Relaxed crystal structures

NiPdSi2 (P4/nmm), no spin, relaxed in r2SCAN:
{"group": "P4/nmm", "origin": 2, "cell": {"a": 3.246, "c": 9.732}, "sites": [["Ni", "2c", 0.25, 0.25, 0.0757], ["Pd", "2c", 0.25, 0.25, 0.5885], ["Si", "2c", 0.25, 0.25, 0.3123], ["Si", "2c", 0.25, 0.25, 0.8414]]}

CoNiSiP (P4/nmm), relaxed in r2SCAN:
{"group": "P4/nmm", "origin": 2, "cell": {"a": 3.12, "c": 9.159}, "sites": [["Co", "2c", 0.25, 0.25, 0.0841], ["Ni", "2c", 0.25, 0.25, 0.5802], ["Si", "2c", 0.25, 0.25, 0.3271], ["P", "2c", 0.25, 0.25, 0.8393]]}

Ni3CuAlSi3 (Pmm2), relaxed in r2SCAN:
{"group": "Pmm2", "cell": {"a": 3.42, "b": 2.878, "c": 9.554}, "sites": [["Ni", "1a", 0, 0, 0.078], ["Al", "1a", 0, 0, 0.3369], ["Ni", "1a", 0, 0, 0.5922], ["Si", "1a", 0, 0, 0.8296], ["Si", "1d", 0.5, 0.5, 0.1837], ["Ni", "1d", 0.5, 0.5, 0.4363], ["Si", "1d", 0.5, 0.5, 0.6754], ["Cu", "1d", 0.5, 0.5, 0.9338]]}
